Relaxed structures from a DFT study of an O vacancy near the interface of amorphous HfO2 on amorphous SiO2

They can include metastable forms and reference structures, such as a clean host or a free molecule. Learned potentials proposed many of the starting structures, and made any amorphous part.

A reaction's end (Hf40O149Si35), relaxed in r2SCAN:
224
Lattice="11 0 0 0 11 0 0 0 24.3671" pbc="T T T"
O 7.031 3.7 0.075
Si 7.987 2.381 0.188
Hf 8.043 7.363 0.159
Hf 3.322 10.77 0.214
O 1.209 3.272 0.559
O 0.813 8.742 0.583
O 7.014 1.267 0.925
Hf 4.337 7.609 0.896
O 9.304 2.806 1.08
Hf 10.6 4.614 1.153
O 6.251 8.021 1.227
O 1.648 0.28 1.265
O 9.041 8.721 1.41
Hf 10.824 10.416 1.394
O 8.721 5.836 1.495
Hf 7.262 10.091 1.483
O 3.995 0.901 1.857
O 3.454 9.291 1.864
O 9.004 0.153 1.98
Hf 2.244 2.114 2.058
O 0.657 5.869 2.281
O 4.161 3.386 2.509
O 3.446 6.716 2.467
Hf 5.655 1.962 2.686
O 0.155 1.388 2.907
O 5.837 10.8 2.925
O 7.375 3.023 2.971
O 0.2 9.139 3.01
Hf 9.234 1.888 3.11
O 9.817 4.126 3.229
Hf 7.904 4.979 3.211
Hf 1.627 7.632 3.211
O 7.543 9.14 3.308
O 1.513 3.461 3.398
Hf 9.336 8.284 3.418
Hf 3.728 10.462 3.49
O 5.982 5.511 3.624
Hf 4.014 5.096 3.665
O 2.546 1.013 3.901
Hf 0.391 4.982 4.333
O 8.351 6.665 4.34
O 8.177 0.596 4.365
O 10.92 7.095 4.404
O 2.752 8.764 4.454
O 5.368 1.698 4.62
O 2.196 5.978 4.583
Hf 6.671 10.106 4.851
Hf 1.118 1.968 4.976
O 9.999 2.325 5.172
O 4.681 10.184 5.214
O 3.889 3.887 5.305
O 9.287 9.089 5.319
O 7.639 4.42 5.442
O 6.152 8.175 5.445
O 4.483 6.29 5.565
O 0.29 0.153 5.673
Hf 6.544 6.225 5.704
O 1.279 3.865 5.82
O 10.185 5.285 6.036
Hf 9.209 0.334 6.076
Hf 4.122 8.372 6.123
Hf 9.832 7.29 6.222
Hf 4.471 2.21 6.329
O 2.442 1.632 6.579
Hf 9.07 3.618 6.577
Hf 2.765 5.151 6.577
O 7.302 10.648 6.697
O 8.053 6.789 7.064
O 0.475 8.008 7.127
O 8.393 1.823 7.158
Hf 0.829 10.046 7.209
O 2.785 9.714 7.326
O 3.157 7.022 7.438
O 4.893 0.568 7.526
O 5.94 2.893 7.578
O 9.811 10.305 7.762
O 3.442 3.673 7.914
O 5.088 8.746 7.884
O 1.288 5.486 8.036
O 0.036 3.032 8.055
O 5.838 5.773 8.056
Hf 6.775 0.98 8.228
Hf 1.847 2.201 8.456
O 8.792 4.228 8.495
O 0.916 0.427 8.66
Hf 1.689 7.398 8.799
Hf 4.03 10.336 8.934
Hf 7.8 6.035 8.955
Hf 5.111 4.012 9.225
Hf 10.851 4.633 9.232
O 9.796 6.504 9.238
Hf 4.913 7.37 9.329
O 3.335 1.269 9.491
O 8.445 1.121 9.648
O 0.436 8.927 9.578
O 6.101 10.45 9.582
O 3.193 8.491 9.654
Hf 10.114 10.812 9.726
O 6.947 7.608 9.801
O 3.794 5.799 9.914
O 5.97 2.217 10.038
O 6.867 4.64 10.194
O 1.072 6.249 10.492
Hf 7.994 2.928 10.551
O 9.078 9.286 10.662
O 9.872 3.713 10.882
Hf 10.406 7.672 10.881
O 3.929 3.633 10.956
Hf 7.064 9.362 10.987
O 10.899 0.944 11.089
O 5.129 8.335 11.283
O 3.896 10.587 11.251
Hf 4.182 1.671 11.379
Hf 2.583 5.089 11.461
Hf 0.279 2.652 11.899
O 8.958 6.639 11.879
Si 4.183 9.308 12.195
O 7.333 10.894 12.163
O 2.379 1.905 12.34
O 7.86 2.443 12.415
O 0.366 7.869 12.563
O 5.43 1.586 12.888
Si 6.995 1.205 13.034
O 1.05 4.371 12.994
O 3.479 5.915 13.024
O 7.259 8.214 12.976
O 2.923 8.701 13.003
Si 8.39 7.054 13.31
O 5.209 9.747 13.408
Si 1.858 1.45 13.842
O 0.332 1.934 13.787
O 2 10.879 13.999
Si 0.062 7.617 14.118
Si 6.165 8.681 14.147
O 7.708 5.86 14.152
O 9.662 4.179 14.274
O 9.455 7.8 14.287
Si 0.259 4.586 14.442
Si 4.325 6.051 14.385
O 5.364 7.32 14.421
Si 2.307 9.363 14.365
O 7.431 0.936 14.57
O 5.076 4.624 14.611
O 0.441 6.168 14.683
O 2.81 2.192 14.896
O 0.958 8.685 14.922
Si 8.41 4.775 15.141
O 7.049 9.4 15.297
O 3.391 9.3 15.561
O 7.236 3.816 15.749
Si 7.659 10.873 15.743
O 0.712 3.905 15.836
O 3.481 6.3 15.766
Si 5.617 3.918 15.973
O 4.961 2.461 16.278
O 9.208 10.925 16.251
Si 3.409 2.015 16.383
O 9.123 5.49 16.403
O 3.109 0.524 16.899
O 0.315 1.448 16.856
Si 3.364 9.95 17.038
O 6.829 0.299 17.056
Si 0.908 2.96 17.126
O 5.086 4.829 17.228
Si 4.227 6.218 17.212
O 2.512 2.933 17.378
O 5.357 7.355 17.442
Si 10.012 0.671 17.455
O 4.776 9.833 17.731
Si 8.96 5.74 17.98
O 2.363 9.105 17.983
O 9.154 1.822 18.243
Si 6.172 10.395 18.2
O 7.666 6.594 18.264
O 3.126 6.516 18.364
O 0.177 3.475 18.485
O 10.244 6.549 18.513
Si 6.464 7.55 18.605
O 7.03 9.069 18.563
O 10.383 10.591 18.61
O 8.73 4.353 18.766
Si 9.7 3.114 19.07
Si 2.61 7.908 19.058
O 5.967 0.292 19.506
O 1.233 7.619 19.785
Si 10.69 7.236 19.898
O 5.906 7.142 20.074
Si 9.89 10.208 20.111
O 3.655 8.414 20.206
O 9.87 8.598 20.23
O 8.415 10.779 20.429
Si 7.015 0.531 20.692
O 9.678 2.878 20.687
O 7.204 2.117 20.811
O 10.482 6.17 21.108
Si 4.724 7.574 21.094
O 10.895 10.892 21.189
Si 8.362 2.872 21.64
O 3.933 6.295 21.693
O 7.819 4.344 22.015
O 6.335 10.981 22.04
O 5.413 8.501 22.255
Si 0.419 0.338 22.643
O 0.985 1.876 22.594
O 1.026 7.512 22.644
O 5.203 4.239 22.657
Si 10.659 6.581 22.669
O 2.591 4.124 22.765
Si 3.874 5.155 22.861
O 8.545 2.058 23.049
Si 6.145 9.734 23.015
O 1.725 10.291 22.958
Si 6.688 4.644 23.15
O 9.416 7.452 23.151
Si 1.972 2.811 23.5
O 6.767 6.174 23.572
Si 1.59 8.69 23.56
O 10.768 5.331 23.703
O 3.19 8.626 23.843
O 7.516 9.347 23.789
O 10.445 0.042 23.869
O 3.107 1.806 24.084
O 3.924 5.93 24.272
O 5.277 10.264 24.298

A reaction's end (H2Hf40O149Si35), relaxed in HSE06:
226
Lattice="11 0 0 0 11 0 0 0 24.3671" pbc="T T T"
O 7.035 3.627 0.128
Hf 8.025 7.342 0.137
Si 8.044 2.343 0.214
Hf 3.249 10.726 0.285
O 1.163 3.272 0.539
O 0.806 8.61 0.46
O 7.094 1.185 0.918
Hf 4.328 7.584 0.924
O 9.351 2.795 1.089
Hf 10.605 4.668 1.134
O 6.248 8.041 1.248
Hf 10.799 10.198 1.212
O 1.512 0.254 1.336
O 8.719 5.745 1.353
O 9.044 8.671 1.422
Hf 7.333 10.064 1.514
O 3.939 0.842 1.893
O 3.41 9.264 1.889
O 9.176 0.157 1.991
Hf 2.254 2.171 2.08
O 0.551 5.982 2.313
O 4.269 3.289 2.371
O 3.397 6.698 2.472
Hf 5.703 1.884 2.606
O 7.44 2.91 2.933
O 5.839 10.748 2.866
O 0.226 9.076 2.966
O 0.338 1.808 3.102
Hf 9.321 1.897 3.13
Hf 7.836 4.904 3.056
O 1.931 3.883 3.174
O 9.826 4.149 3.217
Hf 1.665 7.628 3.289
O 7.649 9.227 3.356
Hf 3.824 4.922 3.524
O 5.905 5.437 3.463
Hf 9.384 8.27 3.505
Hf 3.687 10.471 3.533
O 2.597 1.106 3.973
O 8.251 6.646 4.076
Hf 0.395 5.001 4.307
O 8.284 0.576 4.382
O 10.905 7.075 4.532
O 2.76 8.81 4.496
O 5.451 1.641 4.553
O 2.184 6.035 4.647
Hf 6.664 10.203 4.825
Hf 1.094 1.89 5.1
O 9.989 2.317 5.227
O 4.671 10.258 5.234
O 3.939 3.922 5.268
O 7.601 4.43 5.254
Hf 6.533 6.315 5.383
O 6.14 8.271 5.361
O 9.35 8.978 5.436
O 4.523 6.354 5.617
O 1.317 3.828 5.701
O 0.339 0.125 5.841
Hf 9.253 0.287 6.147
O 10.173 5.226 6.064
Hf 4.492 2.193 6.223
Hf 4.153 8.44 6.205
Hf 9.915 7.244 6.401
Hf 8.932 3.638 6.462
O 2.484 1.633 6.645
Hf 2.825 5.217 6.557
O 7.34 10.619 6.669
O 7.955 6.659 6.936
O 8.416 1.818 7.139
O 0.566 7.99 7.217
O 5.998 2.923 7.349
O 2.848 9.822 7.345
Hf 0.881 9.992 7.429
O 3.206 7.05 7.515
O 4.91 0.655 7.559
O 3.484 3.705 7.854
O 5.119 8.776 7.943
O 9.847 10.338 7.88
O 1.317 5.485 8.006
O 0.104 2.998 8.111
Hf 6.822 0.973 8.186
O 5.687 5.788 8.286
Hf 1.915 2.241 8.475
O 8.761 4.194 8.459
O 0.983 0.443 8.868
Hf 7.715 6.068 8.888
O 9.739 6.553 9.045
Hf 1.821 7.292 8.999
Hf 4.09 10.457 9.018
Hf 5.226 3.91 9.052
Hf 10.832 4.659 9.173
Hf 4.859 7.43 9.403
O 6.182 10.471 9.534
O 8.533 1.124 9.575
O 3.382 1.424 9.614
O 0.507 8.853 9.617
O 3.21 8.687 9.666
O 6.222 2.262 9.782
O 6.939 7.63 9.804
Hf 10.155 10.91 9.85
H 1.488 3.658 10.081
O 3.388 6.162 10.067
O 6.923 4.661 10.177
Hf 8.081 3.004 10.299
O 0.848 6.088 10.526
O 4.026 3.777 10.674
O 9.106 9.313 10.659
O 9.913 3.782 10.824
Hf 10.369 7.643 10.832
Hf 7.085 9.39 10.95
O 10.607 1.089 11.346
O 5.135 8.433 11.325
O 4.082 10.753 11.254
Hf 2.572 4.99 11.546
Hf 3.891 1.91 11.601
O 8.93 6.644 11.862
O 7.346 10.946 12.103
Si 4.22 9.476 12.211
O 8.131 2.408 12.32
O 2.239 1.296 12.477
Hf 10.253 2.582 12.504
O 0.358 7.878 12.51
H 3.07 3.446 12.608
O 5.552 1.847 12.71
Si 7.031 1.275 12.923
O 0.731 4.074 12.988
O 7.266 8.242 12.968
O 2.914 8.963 13.011
O 3.359 6.006 13.054
Si 8.392 7.081 13.294
O 5.245 9.849 13.445
Si 1.631 1.245 13.954
Si 0.072 7.542 14.047
O 0.113 1.752 14.054
O 7.728 5.866 14.128
Si 6.171 8.727 14.124
O 9.535 4.008 14.319
O 9.479 7.812 14.253
Si 4.275 6.128 14.369
O 5.335 7.378 14.368
O 7.428 0.997 14.478
Si 0.161 4.469 14.47
O 0.307 6.039 14.539
Si 2.285 9.321 14.472
O 1.596 10.742 14.48
O 5.031 4.704 14.574
O 2.632 2.088 14.914
O 1.104 8.352 14.955
Si 8.317 4.764 15.153
O 7.083 9.437 15.255
O 3.428 9.315 15.621
O 7.134 3.824 15.725
Si 7.619 10.938 15.677
O 3.469 6.366 15.767
O 0.607 3.899 15.898
Si 5.516 3.947 15.923
O 9.144 0.021 16.231
O 4.854 2.495 16.164
Si 3.326 2.005 16.358
O 9.063 5.459 16.392
O 0.296 1.445 16.924
O 6.714 0.326 16.951
O 3.151 0.54 16.983
Si 3.368 9.964 17.098
Si 0.874 2.953 17.177
O 5.022 4.831 17.202
Si 4.231 6.255 17.196
O 2.477 2.949 17.372
O 5.404 7.35 17.383
Si 9.972 0.68 17.463
O 4.756 9.804 17.841
Si 8.934 5.722 17.977
O 2.348 9.131 18.034
Si 6.178 10.414 18.155
O 9.137 1.814 18.293
O 7.667 6.596 18.298
O 3.17 6.562 18.371
O 0.162 3.473 18.538
O 10.233 6.517 18.477
O 7.071 9.096 18.471
Si 6.476 7.589 18.568
O 10.321 10.542 18.556
O 8.708 4.337 18.76
Si 9.682 3.114 19.104
Si 2.6 7.916 19.084
O 6.062 0.328 19.454
O 1.212 7.558 19.743
Si 10.671 7.202 19.865
O 5.881 7.227 20.029
Si 9.908 10.178 20.08
O 9.872 8.572 20.2
O 3.591 8.389 20.29
O 8.462 10.768 20.473
Si 7.052 0.508 20.692
O 9.669 2.902 20.718
O 7.219 2.092 20.859
O 10.434 6.149 21.077
Si 4.721 7.557 21.106
O 10.984 10.859 21.09
Si 8.366 2.86 21.68
O 3.999 6.231 21.693
O 6.326 10.919 21.99
O 7.805 4.316 22.077
O 5.423 8.452 22.278
O 1.023 7.504 22.517
Si 0.459 0.287 22.567
O 1.012 1.826 22.576
Si 10.652 6.578 22.627
O 5.199 4.171 22.727
O 2.606 4.077 22.778
Si 3.884 5.114 22.883
O 1.758 10.249 22.933
Si 6.105 9.727 23.02
O 8.585 2.043 23.074
O 9.404 7.435 23.133
Si 6.676 4.587 23.216
Si 1.948 2.784 23.517
Si 1.628 8.627 23.466
O 6.734 6.117 23.635
O 10.819 5.358 23.675
O 10.435 10.932 23.731
O 3.195 8.567 23.849
O 7.474 9.351 23.816
O 3.039 1.783 24.182
O 5.181 10.291 24.229
O 3.915 5.909 24.282

A reaction's end (H2Hf40O149Si35), relaxed in HSE06:
226
Lattice="11 0 0 0 11 0 0 0 24.3671" pbc="T T T"
O 7.018 3.672 0.069
Hf 8.002 7.364 0.098
Si 7.973 2.354 0.164
Hf 3.261 10.752 0.234
O 0.734 8.675 0.461
O 1.144 3.263 0.557
O 7.015 1.238 0.917
Hf 4.296 7.592 0.896
O 9.292 2.796 1.042
Hf 10.567 4.65 1.113
O 6.212 8.029 1.202
O 1.547 0.242 1.282
Hf 10.768 10.288 1.259
O 8.694 5.801 1.39
O 8.995 8.699 1.395
Hf 7.258 10.097 1.483
O 3.93 0.882 1.867
O 3.414 9.278 1.859
O 9.049 0.148 1.958
Hf 2.178 2.101 2.075
O 0.607 5.889 2.288
O 4.16 3.361 2.494
O 3.398 6.704 2.469
Hf 5.63 1.947 2.679
O 7.363 2.992 2.93
O 0.187 9.095 2.943
O 5.806 10.808 2.903
O 0.201 1.561 2.987
Hf 9.256 1.902 3.082
Hf 7.847 4.956 3.089
O 9.787 4.149 3.187
Hf 1.619 7.621 3.247
O 7.558 9.219 3.321
O 1.618 3.553 3.41
Hf 9.322 8.303 3.438
O 5.923 5.499 3.52
Hf 3.679 10.461 3.495
Hf 3.944 5.049 3.644
O 2.536 1.033 3.925
O 8.268 6.668 4.186
Hf 0.364 4.995 4.318
O 8.211 0.627 4.358
O 10.889 7.107 4.439
O 2.73 8.783 4.462
O 5.388 1.697 4.629
O 2.169 6.003 4.606
Hf 6.646 10.195 4.845
Hf 1.121 2.02 5.003
O 9.982 2.403 5.188
O 4.649 10.212 5.201
O 3.889 3.903 5.329
O 7.557 4.445 5.332
O 9.29 9.054 5.346
O 6.14 8.254 5.4
O 4.497 6.326 5.533
Hf 6.552 6.306 5.523
O 0.268 0.226 5.691
O 1.264 3.901 5.828
O 10.139 5.303 5.997
Hf 9.196 0.41 6.108
Hf 4.129 8.401 6.135
Hf 4.47 2.209 6.34
Hf 9.855 7.318 6.28
Hf 8.959 3.696 6.482
O 2.455 1.622 6.614
Hf 2.768 5.181 6.584
O 7.318 10.709 6.684
O 8.005 6.762 6.984
O 0.481 8.116 7.126
O 8.374 1.901 7.166
Hf 0.833 10.151 7.239
O 2.776 9.7 7.36
O 4.936 0.561 7.488
O 3.213 7.026 7.469
O 5.904 2.915 7.622
O 9.825 10.398 7.786
O 5.107 8.764 7.877
O 3.422 3.732 7.964
O 1.247 5.607 7.958
O 0.167 3.084 8.175
O 5.807 5.773 8.173
Hf 6.779 1.03 8.25
O 8.864 4.335 8.403
Hf 1.922 2.235 8.532
O 0.94 0.448 8.745
Hf 1.7 7.504 8.758
Hf 7.77 6.06 8.921
Hf 4.08 10.356 8.936
O 9.79 6.619 9.135
Hf 10.834 4.757 9.172
Hf 5.112 4.04 9.293
Hf 4.92 7.393 9.341
O 3.507 1.291 9.467
O 8.446 1.158 9.641
O 0.441 8.995 9.604
O 6.137 10.47 9.569
O 3.214 8.526 9.667
O 6.944 7.638 9.793
Hf 10.135 10.859 9.794
O 3.863 5.816 9.996
O 5.995 2.267 10.107
O 6.949 4.625 10.183
H 1.397 3.948 10.28
H 1.484 1.953 10.37
O 1.077 6.334 10.411
Hf 8.043 2.92 10.614
O 9.078 9.31 10.659
O 9.969 3.696 10.8
Hf 10.411 7.703 10.858
O 3.803 3.644 11.028
Hf 7.068 9.376 10.991
O 5.126 8.361 11.318
O 3.988 10.622 11.263
O 10.578 0.899 11.386
Hf 4.192 1.685 11.427
Hf 2.607 5.248 11.541
Hf 0.444 2.599 11.716
O 8.944 6.616 11.765
Si 4.204 9.356 12.24
O 7.309 10.895 12.187
O 2.412 1.728 12.48
O 7.851 2.454 12.457
O 0.411 7.711 12.532
O 1.132 4.36 12.8
O 5.441 1.6 12.931
O 7.287 8.159 12.954
O 2.842 8.93 12.987
Si 7.001 1.207 13.066
O 3.539 6.065 13.076
Si 8.401 6.959 13.227
O 5.237 9.7 13.472
O 0.435 2.343 13.85
Si 1.768 1.409 13.949
O 7.718 5.734 14.014
O 1.368 10.861 14.041
Si 0.1 7.358 14.073
O 9.496 7.619 14.216
Si 6.256 8.663 14.161
O 9.636 4.027 14.293
Si 0.285 4.235 14.343
Si 2.074 9.442 14.338
O 0.431 5.881 14.546
Si 4.371 6.103 14.455
O 5.464 7.32 14.544
O 7.46 0.935 14.593
O 5.033 4.628 14.638
O 0.979 8.421 14.91
O 2.816 1.845 15.061
Si 8.413 4.723 15.091
O 7.212 9.386 15.244
O 3.177 9.648 15.484
O 7.218 3.808 15.731
Si 7.815 10.849 15.709
O 3.515 6.349 15.822
O 0.748 3.852 15.873
Si 5.612 3.896 15.973
O 9.389 10.951 16.119
O 4.989 2.429 16.281
O 9.06 5.528 16.335
Si 3.467 1.948 16.534
O 0.451 1.41 16.9
Si 3.45 9.987 17.023
O 7.116 0.197 17.115
Si 0.979 2.947 17.171
O 5.074 4.778 17.241
O 3.258 0.556 17.307
Si 4.199 6.148 17.282
O 5.003 9.771 17.269
Si 10.107 0.647 17.406
O 2.583 2.98 17.411
O 5.291 7.279 17.632
Si 8.96 5.718 17.922
O 2.58 9.032 17.974
Si 6.247 10.291 18.1
O 9.239 1.795 18.177
O 7.645 6.501 18.307
O 3.061 6.391 18.409
O 0.242 3.428 18.539
O 10.23 6.553 18.452
O 10.389 10.532 18.549
O 6.999 8.967 18.641
O 8.792 4.308 18.674
Si 6.463 7.448 18.717
Si 9.735 3.075 19.04
Si 2.646 7.834 19.058
O 5.908 0.194 19.387
O 1.209 7.676 19.707
Si 10.68 7.239 19.835
Si 9.868 10.189 20.046
O 5.963 7.047 20.205
O 3.69 8.308 20.218
O 9.844 8.584 20.192
O 8.389 10.767 20.33
Si 6.952 0.451 20.584
O 9.601 2.83 20.649
O 7.126 2.036 20.759
O 10.474 6.171 21.046
O 10.873 10.888 21.117
Si 4.73 7.489 21.151
Si 8.277 2.802 21.588
O 3.903 6.227 21.723
O 6.284 10.863 21.918
O 7.73 4.271 21.966
O 5.365 8.424 22.33
O 1.01 7.513 22.54
Si 0.395 0.316 22.574
O 0.952 1.855 22.573
Si 10.643 6.583 22.607
O 5.156 4.18 22.703
O 2.551 4.088 22.789
Si 3.837 5.103 22.898
O 1.702 10.277 22.91
O 8.476 2.018 23.013
Si 6.089 9.715 22.997
Si 6.652 4.596 23.138
O 9.39 7.436 23.103
Si 1.91 2.786 23.512
O 6.753 6.128 23.546
Si 1.568 8.67 23.476
O 10.78 5.356 23.661
O 3.143 8.608 23.847
O 7.464 9.358 23.782
O 10.401 10.996 23.773
O 3.024 1.783 24.125
O 5.206 10.307 24.231
O 3.895 5.899 24.294

A reaction's end (Hf40O149Si35), relaxed in HSE06:
224
Lattice="11 0 0 0 11 0 0 0 24.3671" pbc="T T T"
O 7.013 3.689 0.067
Si 7.975 2.381 0.185
Hf 8.032 7.362 0.152
Hf 3.321 10.774 0.215
O 1.19 3.274 0.553
O 0.796 8.758 0.561
O 7.013 1.27 0.934
Hf 4.327 7.61 0.889
O 9.29 2.815 1.072
Hf 10.587 4.625 1.145
O 6.239 8.026 1.213
O 1.65 0.275 1.273
O 9.019 8.716 1.41
Hf 10.826 10.419 1.381
O 8.717 5.836 1.497
Hf 7.26 10.091 1.484
O 3.992 0.909 1.859
O 3.47 9.301 1.854
O 9.007 0.15 1.971
Hf 2.238 2.115 2.053
O 0.652 5.865 2.285
O 4.16 3.395 2.519
O 3.44 6.719 2.464
Hf 5.648 1.967 2.691
O 0.149 1.388 2.903
O 5.833 10.808 2.925
O 7.371 3.024 2.972
O 0.195 9.126 2.99
Hf 9.232 1.886 3.098
O 9.814 4.124 3.22
Hf 7.903 4.973 3.215
Hf 1.623 7.624 3.22
O 7.538 9.151 3.31
O 1.504 3.455 3.397
Hf 9.331 8.292 3.417
Hf 3.722 10.467 3.485
O 5.986 5.521 3.626
Hf 4.017 5.105 3.671
O 2.539 1.018 3.894
Hf 0.391 4.978 4.321
O 8.345 6.676 4.335
O 8.182 0.598 4.36
O 10.916 7.095 4.398
O 2.751 8.768 4.443
O 5.356 1.699 4.622
O 2.195 5.977 4.581
Hf 6.665 10.119 4.848
Hf 1.115 1.97 4.972
O 9.995 2.331 5.168
O 4.675 10.181 5.203
O 3.893 3.899 5.312
O 9.295 9.085 5.319
O 7.643 4.433 5.431
O 6.149 8.19 5.452
O 4.488 6.301 5.561
O 0.285 0.166 5.681
Hf 6.551 6.245 5.686
O 1.279 3.868 5.812
O 10.185 5.286 6.017
Hf 9.203 0.348 6.078
Hf 4.118 8.379 6.125
Hf 9.832 7.288 6.213
Hf 4.465 2.216 6.333
O 2.441 1.641 6.581
Hf 9.069 3.629 6.568
Hf 2.761 5.151 6.577
O 7.304 10.666 6.688
O 8.057 6.778 7.061
O 0.467 8.017 7.124
O 8.39 1.838 7.156
Hf 0.821 10.054 7.213
O 2.775 9.706 7.331
O 3.159 7.019 7.436
O 4.891 0.574 7.528
O 5.932 2.894 7.583
O 9.814 10.326 7.763
O 3.441 3.677 7.918
O 5.079 8.749 7.886
O 1.284 5.499 8.031
O 0.053 3.042 8.07
O 5.838 5.776 8.081
Hf 6.771 0.989 8.229
Hf 1.853 2.205 8.462
O 8.811 4.248 8.482
O 0.92 0.431 8.664
Hf 1.689 7.408 8.789
Hf 4.031 10.336 8.933
Hf 7.802 6.035 8.957
Hf 5.115 4.015 9.232
Hf 10.857 4.644 9.24
O 9.798 6.508 9.25
Hf 4.914 7.372 9.331
O 3.338 1.27 9.5
O 8.442 1.124 9.643
O 0.435 8.931 9.575
O 6.1 10.454 9.576
O 3.195 8.49 9.652
Hf 10.119 10.823 9.729
O 6.944 7.611 9.796
O 3.809 5.798 9.931
O 5.975 2.223 10.04
O 6.883 4.632 10.188
O 1.081 6.259 10.484
Hf 7.998 2.921 10.56
O 9.083 9.294 10.658
O 9.875 3.708 10.879
Hf 10.409 7.679 10.882
O 3.932 3.635 10.964
Hf 7.065 9.363 10.979
O 10.892 0.958 11.092
O 5.131 8.347 11.281
O 3.901 10.59 11.256
Hf 4.18 1.674 11.387
Hf 2.593 5.098 11.465
Hf 0.288 2.659 11.902
O 8.955 6.646 11.865
Si 4.185 9.313 12.198
O 7.332 10.887 12.162
O 2.379 1.907 12.358
O 7.867 2.43 12.417
O 0.367 7.84 12.568
O 5.44 1.581 12.885
Si 7 1.196 13.033
O 1.038 4.375 13.009
O 3.486 5.911 13.04
O 7.259 8.209 12.965
O 2.921 8.715 13.003
Si 8.388 7.047 13.296
O 5.21 9.74 13.413
O 0.33 1.954 13.793
Si 1.843 1.446 13.851
O 1.939 10.87 13.981
O 7.707 5.846 14.123
Si 0.056 7.599 14.121
Si 6.175 8.676 14.14
O 9.659 4.18 14.316
O 9.451 7.784 14.275
Si 4.336 6.053 14.395
O 5.376 7.318 14.421
Si 2.282 9.368 14.357
Si 0.256 4.578 14.462
O 7.443 0.926 14.565
O 5.077 4.624 14.624
O 0.433 6.159 14.704
O 2.806 2.145 14.919
O 0.948 8.671 14.917
Si 8.398 4.792 15.15
O 7.07 9.392 15.28
O 3.358 9.333 15.557
Si 7.675 10.862 15.733
O 7.232 3.825 15.756
O 3.511 6.311 15.783
O 0.715 3.901 15.855
Si 5.617 3.912 15.98
O 9.22 10.921 16.245
O 4.963 2.455 16.274
Si 3.417 2.004 16.402
O 9.065 5.554 16.405
O 0.327 1.441 16.855
O 6.84 0.274 17.043
O 3.138 0.527 16.957
Si 3.367 9.949 17.044
Si 0.918 2.949 17.137
O 5.08 4.803 17.241
Si 4.256 6.209 17.225
Si 10.026 0.663 17.448
O 2.52 2.931 17.384
O 5.421 7.305 17.453
O 4.798 9.784 17.688
Si 8.974 5.743 17.994
O 2.376 9.108 17.998
O 9.169 1.808 18.238
Si 6.176 10.37 18.18
O 3.163 6.531 18.373
O 7.713 6.593 18.395
O 0.196 3.445 18.505
O 10.279 6.526 18.509
Si 6.487 7.539 18.642
O 7.038 9.058 18.57
O 10.398 10.586 18.602
O 8.756 4.331 18.728
Si 9.71 3.096 19.068
Si 2.625 7.91 19.067
O 5.966 0.276 19.478
O 1.249 7.601 19.781
Si 10.707 7.229 19.89
O 5.896 7.156 20.099
Si 9.9 10.204 20.098
O 3.651 8.422 20.225
O 9.895 8.596 20.211
O 8.42 10.766 20.404
Si 7.015 0.504 20.665
O 9.657 2.872 20.683
O 7.195 2.089 20.803
O 10.485 6.177 21.108
Si 4.711 7.574 21.111
O 10.892 10.893 21.183
Si 8.341 2.856 21.633
O 3.919 6.29 21.692
O 7.79 4.324 22.002
O 6.334 10.939 22.002
O 5.394 8.482 22.285
Si 0.425 0.344 22.631
O 0.995 1.878 22.579
O 1.013 7.531 22.635
O 5.188 4.239 22.655
Si 10.652 6.596 22.665
O 2.584 4.123 22.769
Si 3.864 5.154 22.86
O 1.728 10.3 22.947
O 8.525 2.056 23.047
Si 6.137 9.727 23.011
Si 6.673 4.633 23.143
O 9.402 7.455 23.143
Si 1.962 2.815 23.502
Si 1.581 8.704 23.548
O 6.77 6.157 23.573
O 10.766 5.354 23.706
O 3.175 8.634 23.849
O 7.504 9.346 23.79
O 10.458 0.058 23.86
O 3.088 1.817 24.107
O 3.917 5.933 24.265
O 5.27 10.286 24.276
